Relaxed structures from a DFT study of Ag on Si's site in SiO2 (P3221)

They can include metastable forms, forms that only their symmetry keeps from distorting, and reference structures, such as a clean host or a free molecule. Many lattices were held, and may come from another functional. Learned potentials proposed many of the starting structures, and made any amorphous part.

A supercell with the defect (1 Ag, 96 O and 47 Si atoms, charge -2, net moment 1 μB), relaxed in HSE06:
144
Lattice="-12.2981 4.2602 0 -2.4596 -12.7805 0 7.3788 4.2602 10.8321" pbc="T T T"
Si -3.592 -6.301 0.028
Si -13.179 -6.125 0.004
Si -11.049 -2.05 0.025
Si -6.069 -2.01 0
Si -8.533 2.237 0.001
Si -1.269 -1.991 0.094
O -4.444 -10.282 0.227
O -11.574 -5.964 0.331
O -6.961 -6.001 0.583
O -2.14 -6.009 0.654
O -9.614 -1.759 0.697
O -4.666 -1.759 0.739
O -7.087 2.439 0.66
O -12.094 2.529 0.702
O -7.135 -2.514 1.098
O -9.594 1.776 1.122
O -4.55 1.887 1.12
O -4.573 -6.751 1.222
O -9.338 -6.748 1.242
O -12.046 -2.614 1.161
O -2.246 -2.533 1.262
O -1.471 -10.663 1.425
Si -10.872 -6.475 1.699
Ag -3.314 -11.294 1.806
Si -6.053 -6.553 1.805
Si -1.197 -6.586 1.838
Si -8.548 -2.232 1.805
Si -5.993 2.006 1.773
Si -11.023 2.056 1.806
Si -3.711 -2.34 1.912
O -2.323 0.206 2.186
O -11.437 -7.84 2.349
O -6.621 -7.933 2.389
O -4.24 -3.804 2.369
O -6.468 0.607 2.449
O -1.815 -7.894 2.491
O -9.009 -3.596 2.513
O 0.805 -3.581 2.49
O -10.898 -5.357 2.871
O -1.024 -5.422 2.95
O -8.424 -1.071 2.914
O 1.401 -1.039 2.91
O -6.077 -5.49 3.027
O -6.021 3.111 2.956
O -3.803 -1.476 3.28
O -3.627 -9.81 3.385
Si -9.935 4.366 3.517
Si -7.501 -8.558 3.582
Si -9.979 -4.268 3.61
Si -5.127 -4.328 3.614
Si -0.127 -4.27 3.61
Si -2.86 -0.167 3.607
Si -7.455 0.026 3.585
Si -2.691 -8.607 3.689
O -6.044 -3.154 4.23
O -8.38 1.186 4.21
O 1.455 1.216 4.224
O -8.408 -7.419 4.278
O -3.557 -7.366 4.327
O -1.085 -3.165 4.272
O -10.913 -3.146 4.284
O -3.71 0.983 4.371
O -1.741 -0.648 4.706
O -4.098 3.584 4.717
O -9 3.695 4.657
O -1.551 -9.007 4.824
O -9.067 -4.937 4.761
O -4.196 -4.879 4.809
O 0.833 -4.889 4.75
O -6.611 -0.655 4.777
Si -8.52 2.326 5.344
Si -8.519 -6.297 5.423
Si 1.305 -6.271 5.427
Si -6.098 -2.047 5.404
Si -1.194 -1.993 5.376
Si -3.633 2.206 5.407
Si 1.333 2.333 5.38
Si -3.647 -6.256 5.456
O 0.254 -1.704 6.027
O -7.087 -6.016 6.103
O -2.196 -5.961 6.089
O -9.55 -1.783 6.096
O -4.671 -1.791 6.099
O -2.203 2.426 6.098
O 2.79 2.488 6.065
O -7.102 2.593 6.051
O -7.113 -2.585 6.538
O -2.182 -2.514 6.542
O 2.721 -2.434 6.46
O 0.315 1.785 6.519
O 0.269 -6.73 6.567
O -4.653 1.855 6.616
O -7.063 5.983 6.582
O -4.636 -6.729 6.654
Si -1.178 -6.476 7.221
Si -8.531 -2.288 7.246
Si -3.614 -2.257 7.221
Si 1.283 -2.222 7.154
Si -1.128 1.986 7.196
Si 3.779 1.98 7.222
Si -6.117 2.078 7.222
Si -6.093 -6.479 7.289
O 0.771 -3.608 7.789
O -6.655 0.699 7.827
O -1.682 -7.856 7.876
O 3.221 -7.899 7.924
O -4.107 -3.626 7.901
O -1.58 0.61 7.904
O 3.274 0.59 7.862
O -4.168 4.95 7.983
O 3.924 -5.398 8.345
O -3.489 -1.109 8.343
O 1.379 -1.129 8.339
O -1.056 3.121 8.347
O -6.027 -5.329 8.416
O -1.115 -5.337 8.354
O 3.834 3.089 8.379
O -6.071 3.19 8.392
Si -0.133 -4.228 8.987
Si -7.469 -0.01 9.036
Si -2.553 -0.001 9.038
Si 2.338 -0.029 9.019
Si -0.137 4.256 9.016
Si 2.237 -8.506 9.063
Si -5.052 -4.22 9.066
Si -5.129 4.283 9.099
O 1.202 -7.419 9.619
O -1.051 -3.065 9.634
O 3.868 -3.178 9.726
O -5.943 -3.074 9.737
O -3.502 1.139 9.665
O 1.434 1.126 9.682
O -1.098 5.356 9.693
O -6.074 5.384 9.786
O 0.783 -4.862 10.116
O -6.371 -0.554 10.072
O -4.092 -4.901 10.171
O 3.254 -0.687 10.164
O -1.621 -0.602 10.212
O -4.213 3.591 10.232
O 0.806 3.62 10.159
O 5.604 3.611 10.219
Si 1.425 -6.232 10.755
Si -1.063 -1.982 10.828
